Relaxed structures from a DFT study of gaseous TaCl; name: tantalum monochloride

They can include metastable forms and fragments. An ion may have rearranged or come apart. Learned potentials proposed many of the starting structures.

The neutral form of TaCl (1 Cl and 1 Ta atoms, triplet), relaxed in ωB97X-D3(BJ):
2
pbc="F F F"
Ta 1.101 -0.037 0.237
Cl -1.101 0.037 -0.237

The cation of TaCl (1 Cl and 1 Ta atoms, charge +1, quartet), relaxed in ωB97X-D3(BJ):
2
pbc="F F F"
Ta 1.069 -0.04 0.198
Cl -1.069 0.04 -0.198

The anion of TaCl (1 Cl and 1 Ta atoms, charge -1, quartet), relaxed in ωB97X-D3(BJ):
2
pbc="F F F"
Ta 1.185 -0.064 0.265
Cl -1.185 0.064 -0.265
